Relaxed structures from a DFT study of these cases:
- the reaction Ru(tmm)(CO)3 → Ru(tmm)(CO)2* + CO* (Ru(tmm)(CO)3 = tricarbonyl(trimethylenemethane)ruthenium) at a full inhibitor layer of aniline (bound by aniline → C6H6N* + ½ H2; 1.9 per nm²), less one molecule per cell, on bare Ru(0001)
- tricarbonyl(trimethylenemethane)ruthenium adsorbed on a full inhibitor layer of aniline (bound by aniline → C6H6N* + ½ H2; 1.9 per nm²), less one molecule per cell, on bare Ru(0001)
- the reaction Ru(tmm)(CO)3 → Ru(tmm)(CO)2* + CO* (Ru(tmm)(CO)3 = tricarbonyl(trimethylenemethane)ruthenium) at a full inhibitor layer of aniline (bound by aniline → C6H6N* + ½ H2; 1.9 per nm²) on bare Ru(0001)
- tricarbonyl(trimethylenemethane)ruthenium adsorbed on a full inhibitor layer of aniline (bound by aniline → C6H6N* + ½ H2; 1.9 per nm²) on bare Ru(0001)

They can include metastable forms and reference structures, such as a clean host or a free molecule. Learned potentials proposed many of the starting structures, and made any amorphous part.

A slab (C25H24N3O3Ru101), relaxed in r2SCAN+rVV10 with the first 50 atoms held:
156
Lattice="13.485 0 0 -6.7425 11.6784 0 0 0 27.5" pbc="T T F"
Ru 0 1.557 6
Ru 2.697 1.557 6
Ru 5.394 1.557 6
Ru 8.091 1.557 6
Ru 10.788 1.557 6
Ru -1.349 3.893 6
Ru 1.348 3.893 6
Ru 4.045 3.893 6
Ru 6.742 3.893 6
Ru 9.439 3.893 6
Ru -2.697 6.229 6
Ru 0 6.229 6
Ru 2.697 6.229 6
Ru 5.394 6.229 6
Ru 8.091 6.229 6
Ru -4.046 8.564 6
Ru -1.349 8.564 6
Ru 1.348 8.564 6
Ru 4.045 8.564 6
Ru 6.742 8.564 6
Ru -5.394 10.9 6
Ru -2.697 10.9 6
Ru 0 10.9 6
Ru 2.697 10.9 6
Ru 5.394 10.9 6
Ru 1.348 0.779 8.126
Ru 4.045 0.779 8.126
Ru 6.742 0.779 8.126
Ru 9.439 0.779 8.126
Ru 12.136 0.779 8.126
Ru 0 3.114 8.126
Ru 2.697 3.114 8.126
Ru 5.394 3.114 8.126
Ru 8.091 3.114 8.126
Ru 10.788 3.114 8.126
Ru -1.349 5.45 8.126
Ru 1.348 5.45 8.126
Ru 4.045 5.45 8.126
Ru 6.742 5.45 8.126
Ru 9.439 5.45 8.126
Ru -2.697 7.786 8.126
Ru 0 7.786 8.126
Ru 2.697 7.786 8.126
Ru 5.394 7.786 8.126
Ru 8.091 7.786 8.126
Ru -4.046 10.121 8.126
Ru -1.349 10.121 8.126
Ru 1.348 10.121 8.126
Ru 4.045 10.121 8.126
Ru 6.742 10.121 8.126
Ru 0.003 1.549 10.241
Ru 8.102 1.54 10.249
Ru 2.663 1.579 10.198
Ru 5.431 1.565 10.221
Ru 10.807 1.556 10.241
Ru -1.342 3.902 10.222
Ru 9.441 3.903 10.249
Ru 5.401 6.225 10.235
Ru -1.348 8.568 10.225
Ru -5.396 10.897 10.245
Ru -2.687 10.863 10.218
Ru 2.695 10.907 10.196
Ru 1.342 3.907 10.258
Ru 4.066 3.894 10.272
Ru 6.73 3.882 10.283
Ru -2.701 6.228 10.256
Ru 0.002 6.219 10.277
Ru 2.702 6.225 10.273
Ru 8.082 6.225 10.277
Ru -4.051 8.551 10.257
Ru 1.356 8.561 10.261
Ru 4.034 8.574 10.25
Ru 6.743 8.56 10.257
Ru 0.002 10.9 10.275
Ru 5.384 10.889 10.266
Ru 4.022 0.787 12.177
Ru 1.378 0.753 12.314
Ru 9.49 0.773 12.306
Ru 12.168 0.773 12.285
Ru 0.024 3.087 12.333
Ru 2.69 3.106 12.276
Ru 8.125 3.112 12.319
Ru 10.807 3.126 12.301
Ru 4.063 5.43 12.328
Ru 6.773 5.412 12.338
Ru -1.365 5.496 12.341
Ru 9.458 5.462 12.286
Ru -2.693 7.795 12.271
Ru -0.025 7.82 12.287
Ru 2.706 7.789 12.294
Ru 5.388 7.805 12.325
Ru -4.046 10.091 12.331
Ru 6.74 10.141 12.286
Ru 5.402 3.019 12.375
Ru 1.368 5.478 12.353
Ru 8.116 7.774 12.351
Ru 1.323 10.082 12.395
Ru 4.024 10.143 12.417
Ru -1.382 10.171 12.363
Ru 6.756 0.776 12.451
C 8.315 1.278 13.85
N 5.623 1.598 14.036
C 4.514 0.723 14.248
C 1.223 9.444 14.226
C 4.52 10.814 14.187
C 3.195 1.272 14.291
C 2.002 0.448 14.409
C -1.109 2.635 14.429
C 11.093 3.28 14.448
C -2.43 4.711 14.433
C 0.048 4.84 14.446
C 4.367 7.035 14.418
C 6.857 6.957 14.449
C -2.003 10.945 14.371
H 3.122 2.348 14.503
O 8.186 2.381 14.459
C 0.104 3.388 14.46
C 5.518 4.87 14.517
C -1.24 5.502 14.496
N 1.222 5.519 14.485
C 6.794 5.513 14.507
C 4.295 5.602 14.493
C 5.625 7.718 14.457
N 8.028 7.652 14.484
C -3.209 10.132 14.477
C -4.516 10.686 14.466
Ru 2.459 11.093 14.63
H 12.419 1.59 14.725
H 10.109 5.184 14.704
H 1.05 6.494 14.735
H 8.791 7.028 14.746
H 3.477 7.604 14.695
H 6.2 1.817 14.848
H 10.237 2.749 14.837
H 5.481 3.834 14.826
H -5.322 10.052 14.821
H 0.998 2.958 14.894
H 7.651 4.967 14.889
H 3.38 5.156 14.87
H -1.275 6.518 14.877
O 0.699 8.594 14.901
H 5.689 8.719 14.861
H -3.103 9.12 14.858
O 5.513 10.946 14.861
H 1.175 0.828 15.005
H -1.143 10.637 14.963
C 10.001 0.637 16.341
H 7.374 0.675 16.416
H 9.561 1.625 16.386
C 1.069 11.363 16.36
H 11.075 0.564 16.453
C 2.992 9.921 16.465
H 0.401 10.522 16.504
H 2.364 9.05 16.604
H 4.06 9.783 16.582
C 2.443 11.213 16.713

A slab (C25H24N3O3Ru101), relaxed in r2SCAN+rVV10 with the first 50 atoms held:
156
Lattice="13.485 0 0 -6.7425 11.6784 0 0 0 27.5" pbc="T T F"
Ru 0 1.557 6
Ru 2.697 1.557 6
Ru 5.394 1.557 6
Ru 8.091 1.557 6
Ru 10.788 1.557 6
Ru -1.349 3.893 6
Ru 1.348 3.893 6
Ru 4.045 3.893 6
Ru 6.742 3.893 6
Ru 9.439 3.893 6
Ru -2.697 6.229 6
Ru 0 6.229 6
Ru 2.697 6.229 6
Ru 5.394 6.229 6
Ru 8.091 6.229 6
Ru -4.046 8.564 6
Ru -1.349 8.564 6
Ru 1.348 8.564 6
Ru 4.045 8.564 6
Ru 6.742 8.564 6
Ru -5.394 10.9 6
Ru -2.697 10.9 6
Ru 0 10.9 6
Ru 2.697 10.9 6
Ru 5.394 10.9 6
Ru 1.348 0.779 8.126
Ru 4.045 0.779 8.126
Ru 6.742 0.779 8.126
Ru 9.439 0.779 8.126
Ru 12.136 0.779 8.126
Ru 0 3.114 8.126
Ru 2.697 3.114 8.126
Ru 5.394 3.114 8.126
Ru 8.091 3.114 8.126
Ru 10.788 3.114 8.126
Ru -1.349 5.45 8.126
Ru 1.348 5.45 8.126
Ru 4.045 5.45 8.126
Ru 6.742 5.45 8.126
Ru 9.439 5.45 8.126
Ru -2.697 7.786 8.126
Ru 0 7.786 8.126
Ru 2.697 7.786 8.126
Ru 5.394 7.786 8.126
Ru 8.091 7.786 8.126
Ru -4.046 10.121 8.126
Ru -1.349 10.121 8.126
Ru 1.348 10.121 8.126
Ru 4.045 10.121 8.126
Ru 6.742 10.121 8.126
Ru 0.003 1.549 10.242
Ru 8.11 1.541 10.25
Ru 2.658 1.579 10.201
Ru 5.42 1.566 10.215
Ru -1.346 3.901 10.232
Ru 9.446 3.902 10.247
Ru 5.402 6.223 10.234
Ru -1.347 8.564 10.221
Ru 4.034 8.57 10.246
Ru -2.691 10.864 10.217
Ru 2.698 10.902 10.19
Ru 10.796 1.558 10.259
Ru 1.341 3.909 10.256
Ru 4.068 3.896 10.273
Ru 6.735 3.889 10.277
Ru -2.701 6.227 10.257
Ru 0.003 6.22 10.277
Ru 2.702 6.224 10.27
Ru 8.082 6.227 10.279
Ru -4.053 8.552 10.259
Ru 1.352 8.574 10.268
Ru 6.748 8.563 10.263
Ru -5.393 10.898 10.252
Ru 0.012 10.883 10.269
Ru 5.384 10.894 10.262
Ru 4.019 0.796 12.182
Ru 1.391 0.758 12.32
Ru 6.706 0.797 12.292
Ru 12.161 0.784 12.291
Ru 0.028 3.087 12.342
Ru 2.691 3.11 12.273
Ru 8.125 3.104 12.303
Ru 10.807 3.136 12.32
Ru 4.064 5.438 12.33
Ru 6.778 5.408 12.34
Ru -1.36 5.504 12.349
Ru 9.46 5.466 12.288
Ru -2.69 7.798 12.271
Ru -0.026 7.829 12.28
Ru 2.699 7.787 12.29
Ru 5.394 7.8 12.315
Ru -4.039 10.095 12.335
Ru 6.734 10.151 12.302
Ru 9.451 0.804 12.361
Ru 5.425 3.011 12.374
Ru 1.376 5.486 12.352
Ru 8.115 7.775 12.354
Ru 4.025 10.117 12.375
Ru -1.375 10.164 12.359
Ru 1.338 10.098 12.469
N 5.736 1.559 14.021
C 8.772 1.244 14.128
C 4.72 10.783 14.064
C 4.619 0.698 14.242
C 3.304 1.256 14.301
C 1.251 9.443 14.252
C 2.102 0.438 14.409
C -1.037 2.677 14.447
C -2.369 4.754 14.443
C 6.851 6.934 14.446
C 4.358 6.959 14.42
C 5.602 7.669 14.446
C -1.91 10.92 14.377
H 3.237 2.33 14.516
C 11.161 3.321 14.461
C 0.171 3.433 14.467
C 5.553 4.821 14.512
C 0.106 4.885 14.451
C -1.183 5.545 14.5
C 4.315 5.53 14.497
C 6.815 5.49 14.508
N 1.272 5.572 14.486
N 8.009 7.653 14.484
C -3.121 10.117 14.485
C -4.426 10.675 14.476
O 5.825 10.842 14.588
O 8.323 2.229 14.69
H 10.171 5.223 14.723
H 1.093 6.548 14.728
H 3.459 7.511 14.697
Ru 2.746 11.054 14.673
H 12.491 1.636 14.756
H 6.36 1.712 14.812
H 5.536 3.782 14.817
H 8.783 7.044 14.752
H -5.232 10.047 14.835
H 10.336 2.808 14.926
H 1.075 3.007 14.886
H 7.684 4.963 14.893
H 3.409 5.067 14.872
H -1.216 6.564 14.876
H 5.648 8.665 14.859
H -3.018 9.102 14.861
H 1.279 0.827 15.007
O 0.769 8.662 15.023
H -1.05 10.609 14.967
C 10.422 0.443 16.401
C 3.266 9.752 16.429
H 11.491 0.284 16.473
H 10.07 1.459 16.525
H 4.328 9.553 16.509
C 1.426 11.313 16.472
H 7.798 0.646 16.587
H 2.596 8.911 16.552
H 0.712 10.509 16.593
C 2.799 11.058 16.758

A slab (C25H24N3O3Ru101), relaxed in r2SCAN+rVV10 with the first 50 atoms held:
156
Lattice="13.485 0 0 -6.7425 11.6784 0 0 0 27.5" pbc="T T F"
Ru 0 1.557 6
Ru 2.697 1.557 6
Ru 5.394 1.557 6
Ru 8.091 1.557 6
Ru 10.788 1.557 6
Ru -1.349 3.893 6
Ru 1.348 3.893 6
Ru 4.045 3.893 6
Ru 6.742 3.893 6
Ru 9.439 3.893 6
Ru -2.697 6.229 6
Ru 0 6.229 6
Ru 2.697 6.229 6
Ru 5.394 6.229 6
Ru 8.091 6.229 6
Ru -4.046 8.564 6
Ru -1.349 8.564 6
Ru 1.348 8.564 6
Ru 4.045 8.564 6
Ru 6.742 8.564 6
Ru -5.394 10.9 6
Ru -2.697 10.9 6
Ru 0 10.9 6
Ru 2.697 10.9 6
Ru 5.394 10.9 6
Ru 1.348 0.779 8.126
Ru 4.045 0.779 8.126
Ru 6.742 0.779 8.126
Ru 9.439 0.779 8.126
Ru 12.136 0.779 8.126
Ru 0 3.114 8.126
Ru 2.697 3.114 8.126
Ru 5.394 3.114 8.126
Ru 8.091 3.114 8.126
Ru 10.788 3.114 8.126
Ru -1.349 5.45 8.126
Ru 1.348 5.45 8.126
Ru 4.045 5.45 8.126
Ru 6.742 5.45 8.126
Ru 9.439 5.45 8.126
Ru -2.697 7.786 8.126
Ru 0 7.786 8.126
Ru 2.697 7.786 8.126
Ru 5.394 7.786 8.126
Ru 8.091 7.786 8.126
Ru -4.046 10.121 8.126
Ru -1.349 10.121 8.126
Ru 1.348 10.121 8.126
Ru 4.045 10.121 8.126
Ru 6.742 10.121 8.126
Ru -0.001 1.548 10.233
Ru 2.67 1.583 10.194
Ru 5.433 1.559 10.226
Ru 10.796 1.553 10.237
Ru -1.34 3.896 10.223
Ru 9.444 3.902 10.249
Ru 5.399 6.222 10.232
Ru 1.355 8.543 10.237
Ru -1.349 8.565 10.23
Ru -5.402 10.899 10.232
Ru -2.68 10.862 10.214
Ru 2.725 10.911 10.198
Ru 8.086 1.538 10.252
Ru 1.343 3.908 10.259
Ru 4.067 3.894 10.27
Ru 6.732 3.879 10.284
Ru -2.701 6.226 10.259
Ru 0.001 6.218 10.281
Ru 2.703 6.223 10.268
Ru 8.083 6.224 10.273
Ru -4.051 8.553 10.254
Ru 4.038 8.585 10.264
Ru 6.738 8.559 10.256
Ru -0.009 10.903 10.261
Ru 5.39 10.893 10.281
Ru 4.021 0.783 12.175
Ru 1.391 0.77 12.3
Ru 9.473 0.776 12.327
Ru 0.026 3.084 12.335
Ru 2.691 3.106 12.277
Ru 8.126 3.123 12.32
Ru 10.81 3.112 12.303
Ru 4.063 5.426 12.327
Ru 6.772 5.415 12.336
Ru -1.366 5.49 12.337
Ru 9.456 5.462 12.288
Ru -2.704 7.792 12.272
Ru -0.012 7.818 12.302
Ru 2.712 7.808 12.29
Ru 5.381 7.793 12.325
Ru 8.11 7.778 12.349
Ru -4.047 10.091 12.325
Ru 1.343 10.082 12.293
Ru 6.771 10.118 12.334
Ru 12.156 0.788 12.351
Ru 5.397 3.018 12.368
Ru 1.368 5.477 12.352
Ru -1.395 10.179 12.357
Ru 4.006 10.157 12.436
Ru 6.777 0.764 12.534
C 5.404 10.934 13.723
C 8.256 1.415 13.875
N 5.585 1.626 14.047
C 4.48 0.743 14.248
C 0.932 9.514 14.153
C 3.159 1.287 14.284
C 1.975 0.455 14.399
C -2.439 4.707 14.426
C 0.037 4.842 14.445
C 4.335 7 14.417
C 6.825 6.966 14.45
C -2.032 10.968 14.373
H 3.081 2.363 14.497
O 8.154 2.538 14.456
C -1.116 2.633 14.456
C 11.087 3.276 14.455
C 0.094 3.39 14.463
C 5.521 4.858 14.522
C -1.252 5.503 14.491
N 1.213 5.519 14.485
C 6.784 5.522 14.507
C 4.285 5.568 14.493
C 5.58 7.706 14.461
N 7.991 7.671 14.48
C -3.23 10.145 14.473
C -4.54 10.693 14.455
O 0.363 8.552 14.643
Ru 1.988 11.147 14.563
H 10.097 5.18 14.689
H 1.036 6.495 14.725
H 3.434 7.555 14.684
H 12.413 1.597 14.776
H 10.231 2.751 14.85
H 5.503 3.824 14.834
H 8.756 7.053 14.751
H -5.342 10.062 14.82
H 6.15 1.838 14.87
H 0.989 2.966 14.901
H 7.651 4.99 14.887
H 3.377 5.108 14.868
H -1.292 6.52 14.867
H 5.618 8.71 14.861
H -3.117 9.138 14.863
O 5.707 10.878 14.897
H 1.136 0.827 14.982
H -1.17 10.671 14.966
H 10.921 0.443 16.094
H 3.899 9.751 16.086
C 9.849 0.564 16.181
C 2.826 9.873 16.177
H 9.46 1.561 16.349
H 2.237 8.983 16.368
C 0.918 11.315 16.496
C 2.328 11.137 16.617
H 7.247 0.622 16.682
H 0.265 10.474 16.7

A slab (C19H18N2O3Ru101), relaxed in r2SCAN+rVV10 with the first 50 atoms held:
143
Lattice="13.485 0 0 -6.7425 11.6784 0 0 0 25" pbc="T T F"
Ru 0 1.557 6
Ru 2.697 1.557 6
Ru 5.394 1.557 6
Ru 8.091 1.557 6
Ru 10.788 1.557 6
Ru -1.349 3.893 6
Ru 1.348 3.893 6
Ru 4.045 3.893 6
Ru 6.742 3.893 6
Ru 9.439 3.893 6
Ru -2.697 6.229 6
Ru 0 6.229 6
Ru 2.697 6.229 6
Ru 5.394 6.229 6
Ru 8.091 6.229 6
Ru -4.046 8.564 6
Ru -1.349 8.564 6
Ru 1.348 8.564 6
Ru 4.045 8.564 6
Ru 6.742 8.564 6
Ru -5.394 10.9 6
Ru -2.697 10.9 6
Ru 0 10.9 6
Ru 2.697 10.9 6
Ru 5.394 10.9 6
Ru 1.348 0.779 8.126
Ru 4.045 0.779 8.126
Ru 6.742 0.779 8.126
Ru 9.439 0.779 8.126
Ru 12.136 0.779 8.126
Ru 0 3.114 8.126
Ru 2.697 3.114 8.126
Ru 5.394 3.114 8.126
Ru 8.091 3.114 8.126
Ru 10.788 3.114 8.126
Ru -1.349 5.45 8.126
Ru 1.348 5.45 8.126
Ru 4.045 5.45 8.126
Ru 6.742 5.45 8.126
Ru 9.439 5.45 8.126
Ru -2.697 7.786 8.126
Ru 0 7.786 8.126
Ru 2.697 7.786 8.126
Ru 5.394 7.786 8.126
Ru 8.091 7.786 8.126
Ru -4.046 10.121 8.126
Ru -1.349 10.121 8.126
Ru 1.348 10.121 8.126
Ru 4.045 10.121 8.126
Ru 6.742 10.121 8.126
Ru 0.007 1.572 10.236
Ru 2.694 1.563 10.245
Ru 5.388 1.554 10.249
Ru 8.083 1.563 10.244
Ru 10.786 1.552 10.189
Ru 1.352 3.906 10.239
Ru 4.052 3.899 10.245
Ru 6.741 3.895 10.241
Ru 5.391 6.232 10.229
Ru -1.352 8.55 10.246
Ru -5.389 10.898 10.245
Ru -2.693 10.897 10.224
Ru 2.709 10.91 10.249
Ru 5.396 10.906 10.249
Ru -1.363 3.873 10.258
Ru 9.457 3.878 10.263
Ru -2.695 6.233 10.268
Ru 0.001 6.224 10.273
Ru 2.704 6.237 10.261
Ru 8.09 6.233 10.283
Ru -4.044 8.556 10.263
Ru 1.341 8.557 10.259
Ru 4.036 8.582 10.258
Ru 6.75 8.563 10.272
Ru -0.004 10.899 10.271
Ru 1.365 0.839 12.275
Ru 4.027 0.829 12.305
Ru 6.738 0.82 12.325
Ru 9.421 0.844 12.308
Ru 12.237 0.809 12.328
Ru 0.065 3.127 12.287
Ru 2.654 3.145 12.271
Ru 5.403 3.117 12.285
Ru 8.085 3.106 12.273
Ru -1.312 5.442 12.316
Ru 1.339 5.447 12.298
Ru 6.762 5.419 12.328
Ru 9.468 5.41 12.308
Ru 0.021 7.742 12.295
Ru -2.662 7.762 12.305
Ru 2.657 7.778 12.306
Ru 5.377 7.828 12.32
Ru -4.036 10.128 12.313
Ru -1.333 10.083 12.334
Ru 1.347 10.083 12.31
Ru 6.753 10.134 12.322
Ru 10.806 3.109 12.44
Ru 4.032 5.438 12.353
Ru 8.113 7.779 12.368
Ru 4.064 10.15 12.388
C 2.762 11.068 13.745
C 5.793 11.651 14.104
C 10.724 4.342 14.194
H 9.822 4.997 14.346
C 2.914 0.028 14.402
C 5.408 0.095 14.422
C 4.133 0.783 14.438
N 6.545 0.847 14.437
H -1.871 4.964 14.435
C 4.256 7.041 14.438
C 6.747 6.973 14.442
C -2.564 9.605 14.449
O 1.897 10.433 14.411
C 5.403 4.868 14.454
C 6.684 5.524 14.479
C 4.183 5.611 14.511
C 5.512 7.736 14.455
N 7.929 7.653 14.49
C -3.831 10.276 14.466
C -1.321 10.317 14.482
O 6.577 10.827 14.549
Ru 10.854 1.018 14.571
H 1.992 0.545 14.673
H 5.382 3.814 14.735
H 3.364 7.608 14.714
H -2.549 8.548 14.723
H 7.337 0.284 14.751
H 4.122 1.788 14.846
H 8.676 7.015 14.765
H -4.702 9.748 14.837
H 7.525 4.991 14.911
H 3.288 5.145 14.909
H 5.565 8.738 14.866
H -0.433 9.834 14.872
H 8.519 2.761 14.985
C 10.654 3.197 15.133
H -0.686 2.944 15.342
C 9.449 2.518 15.496
C 11.833 2.6 15.705
C 3.97 11.64 16.123
H 9.326 2.222 16.532
H 11.805 2.355 16.761
O 3.903 10.962 17.046

A slab (C19H18N2O3Ru101), relaxed in r2SCAN+rVV10 with the first 50 atoms held:
143
Lattice="13.485 0 0 -6.7425 11.6784 0 0 0 25" pbc="T T F"
Ru 0 1.557 6
Ru 2.697 1.557 6
Ru 5.394 1.557 6
Ru 8.091 1.557 6
Ru 10.788 1.557 6
Ru -1.349 3.893 6
Ru 1.348 3.893 6
Ru 4.045 3.893 6
Ru 6.742 3.893 6
Ru 9.439 3.893 6
Ru -2.697 6.229 6
Ru 0 6.229 6
Ru 2.697 6.229 6
Ru 5.394 6.229 6
Ru 8.091 6.229 6
Ru -4.046 8.564 6
Ru -1.349 8.564 6
Ru 1.348 8.564 6
Ru 4.045 8.564 6
Ru 6.742 8.564 6
Ru -5.394 10.9 6
Ru -2.697 10.9 6
Ru 0 10.9 6
Ru 2.697 10.9 6
Ru 5.394 10.9 6
Ru 1.348 0.779 8.126
Ru 4.045 0.779 8.126
Ru 6.742 0.779 8.126
Ru 9.439 0.779 8.126
Ru 12.136 0.779 8.126
Ru 0 3.114 8.126
Ru 2.697 3.114 8.126
Ru 5.394 3.114 8.126
Ru 8.091 3.114 8.126
Ru 10.788 3.114 8.126
Ru -1.349 5.45 8.126
Ru 1.348 5.45 8.126
Ru 4.045 5.45 8.126
Ru 6.742 5.45 8.126
Ru 9.439 5.45 8.126
Ru -2.697 7.786 8.126
Ru 0 7.786 8.126
Ru 2.697 7.786 8.126
Ru 5.394 7.786 8.126
Ru 8.091 7.786 8.126
Ru -4.046 10.121 8.126
Ru -1.349 10.121 8.126
Ru 1.348 10.121 8.126
Ru 4.045 10.121 8.126
Ru 6.742 10.121 8.126
Ru 2.695 1.556 10.242
Ru -1.342 3.881 10.218
Ru 1.345 3.906 10.241
Ru 4.066 3.895 10.247
Ru 6.746 3.885 10.245
Ru 9.447 3.899 10.214
Ru -2.713 6.228 10.239
Ru 5.393 6.233 10.224
Ru 4.038 8.564 10.249
Ru 6.744 8.563 10.249
Ru -2.691 10.899 10.221
Ru 5.393 10.891 10.248
Ru -0.003 1.54 10.252
Ru 5.404 1.551 10.252
Ru 8.105 1.556 10.264
Ru 10.802 1.582 10.271
Ru 0.007 6.215 10.26
Ru 2.68 6.223 10.277
Ru 8.078 6.235 10.263
Ru -4.048 8.564 10.26
Ru -1.338 8.558 10.252
Ru 1.351 8.565 10.267
Ru -5.392 10.902 10.252
Ru 0.002 10.908 10.255
Ru 2.706 10.91 10.255
Ru 12.141 0.728 12.341
Ru 1.346 0.759 12.285
Ru 4.044 0.805 12.301
Ru 9.449 0.768 12.295
Ru 2.75 3.105 12.289
Ru 5.444 3.112 12.283
Ru 8.154 3.11 12.274
Ru 6.773 5.409 12.331
Ru 9.465 5.418 12.276
Ru 4.058 5.454 12.319
Ru -2.704 7.773 12.271
Ru 0.04 7.801 12.329
Ru 2.682 7.825 12.306
Ru 5.384 7.824 12.333
Ru 8.112 7.793 12.348
Ru -4.043 10.132 12.317
Ru -1.326 10.1 12.321
Ru 1.407 10.119 12.284
Ru 4.028 10.138 12.287
Ru 6.733 10.14 12.276
Ru 6.781 0.798 12.353
Ru 0.047 3.062 12.357
Ru 10.827 3.184 12.433
Ru -1.417 5.51 12.361
Ru 1.338 5.418 12.465
C 11.981 2.482 13.906
C 1.407 3.785 13.872
C -0.565 6.251 13.996
C 5.461 0.046 14.433
C 2.965 0.073 14.402
C 4.211 0.782 14.433
O 2.399 3.235 14.418
C 5.513 4.88 14.436
C 6.865 6.971 14.447
C 4.379 7.066 14.435
C -2.588 9.604 14.445
N 6.618 0.765 14.476
O 11.969 1.374 14.468
C 6.792 5.524 14.486
C 4.293 5.633 14.468
O -0.399 7.371 14.494
N 8.047 7.645 14.484
C 5.636 7.746 14.468
C -3.827 10.32 14.474
C -1.32 10.273 14.475
Ru -0.402 4.323 14.621
H 2.067 0.636 14.669
H 5.472 3.823 14.709
H 8.802 6.996 14.714
H 3.488 7.631 14.717
H -2.601 8.548 14.714
H 7.399 0.179 14.77
H 4.231 1.792 14.823
H 7.647 4.978 14.874
H 3.41 5.166 14.88
H 5.698 8.751 14.873
H -0.456 9.745 14.863
H -4.706 9.815 14.857
C 0.618 5.261 16.344
C -0.061 2.986 16.404
C -1.728 4.731 16.384
H 1.652 4.945 16.426
H 0.428 6.325 16.406
H -0.809 2.21 16.479
H 0.976 2.681 16.463
H 10.952 4.01 16.462
H -1.997 5.778 16.458
C -0.399 4.33 16.711

A slab (C19H18N2O3Ru101), relaxed in r2SCAN+rVV10 with the first 50 atoms held:
143
Lattice="13.485 0 0 -6.7425 11.6784 0 0 0 25" pbc="T T F"
Ru 0 1.557 6
Ru 2.697 1.557 6
Ru 5.394 1.557 6
Ru 8.091 1.557 6
Ru 10.788 1.557 6
Ru -1.349 3.893 6
Ru 1.348 3.893 6
Ru 4.045 3.893 6
Ru 6.742 3.893 6
Ru 9.439 3.893 6
Ru -2.697 6.229 6
Ru 0 6.229 6
Ru 2.697 6.229 6
Ru 5.394 6.229 6
Ru 8.091 6.229 6
Ru -4.046 8.564 6
Ru -1.349 8.564 6
Ru 1.348 8.564 6
Ru 4.045 8.564 6
Ru 6.742 8.564 6
Ru -5.394 10.9 6
Ru -2.697 10.9 6
Ru 0 10.9 6
Ru 2.697 10.9 6
Ru 5.394 10.9 6
Ru 1.348 0.779 8.126
Ru 4.045 0.779 8.126
Ru 6.742 0.779 8.126
Ru 9.439 0.779 8.126
Ru 12.136 0.779 8.126
Ru 0 3.114 8.126
Ru 2.697 3.114 8.126
Ru 5.394 3.114 8.126
Ru 8.091 3.114 8.126
Ru 10.788 3.114 8.126
Ru -1.349 5.45 8.126
Ru 1.348 5.45 8.126
Ru 4.045 5.45 8.126
Ru 6.742 5.45 8.126
Ru 9.439 5.45 8.126
Ru -2.697 7.786 8.126
Ru 0 7.786 8.126
Ru 2.697 7.786 8.126
Ru 5.394 7.786 8.126
Ru 8.091 7.786 8.126
Ru -4.046 10.121 8.126
Ru -1.349 10.121 8.126
Ru 1.348 10.121 8.126
Ru 4.045 10.121 8.126
Ru 6.742 10.121 8.126
Ru 0 1.568 10.241
Ru 2.691 1.563 10.245
Ru 10.789 1.563 10.175
Ru 1.351 3.906 10.239
Ru 4.053 3.898 10.247
Ru 6.741 3.893 10.242
Ru 5.391 6.23 10.228
Ru -1.349 8.553 10.247
Ru 4.036 8.573 10.249
Ru -5.389 10.9 10.244
Ru -2.693 10.896 10.224
Ru 5.39 1.552 10.254
Ru 8.088 1.557 10.258
Ru -1.363 3.875 10.256
Ru 9.458 3.876 10.267
Ru -2.694 6.238 10.265
Ru 0.003 6.227 10.269
Ru 2.703 6.237 10.261
Ru 8.089 6.234 10.28
Ru -4.043 8.556 10.263
Ru 1.337 8.559 10.263
Ru 6.752 8.563 10.271
Ru -0.001 10.899 10.272
Ru 2.7 10.913 10.252
Ru 5.397 10.914 10.259
Ru 1.355 0.838 12.278
Ru 4.019 0.83 12.299
Ru 6.733 0.822 12.333
Ru 9.416 0.819 12.343
Ru 0.069 3.127 12.287
Ru 2.65 3.146 12.272
Ru 5.402 3.115 12.287
Ru 8.081 3.114 12.278
Ru -1.319 5.442 12.323
Ru 1.335 5.445 12.298
Ru 6.761 5.419 12.326
Ru 9.469 5.418 12.307
Ru -2.663 7.772 12.303
Ru 0.022 7.752 12.297
Ru 2.658 7.788 12.304
Ru 5.377 7.824 12.31
Ru -4.041 10.127 12.314
Ru -1.332 10.088 12.346
Ru 1.373 10.084 12.319
Ru 4.056 10.136 12.302
Ru 6.753 10.132 12.314
Ru 12.214 0.8 12.353
Ru 10.799 3.123 12.44
Ru 4.027 5.439 12.354
Ru 8.109 7.78 12.367
C 2.662 11.442 13.993
C 12.506 0.006 14.111
C 10.788 4.456 14.123
H -1.8 5.104 14.333
H 9.885 5.113 14.302
C 2.871 0.016 14.392
C 5.361 0.135 14.424
C 4.075 0.797 14.432
N 6.482 0.914 14.444
C 4.24 7.033 14.427
C 6.732 6.977 14.438
C 5.494 7.735 14.445
C 5.397 4.866 14.457
C 6.674 5.527 14.476
C 4.174 5.603 14.512
N 7.91 7.663 14.489
C -2.563 9.62 14.456
C -3.844 10.266 14.467
C -1.335 10.358 14.49
O 1.975 10.545 14.488
Ru 10.838 1.157 14.617
O 6.495 10.842 14.596
H 1.937 0.516 14.658
H 5.381 3.812 14.74
H 3.345 7.596 14.701
H -2.528 8.565 14.737
H 7.269 0.385 14.812
H 4.041 1.803 14.835
H 8.658 7.028 14.769
H -4.707 9.724 14.837
H 7.52 5.001 14.909
H 3.281 5.136 14.911
H 5.542 8.736 14.858
H -0.44 9.897 14.893
H 8.619 2.948 15.086
C 10.764 3.355 15.115
H -0.572 3.081 15.238
C 9.565 2.709 15.569
C -1.529 2.77 15.653
C 10.814 0.13 16.204
H 9.485 2.48 16.626
H 11.968 2.534 16.711
O 4.058 11.137 17.132
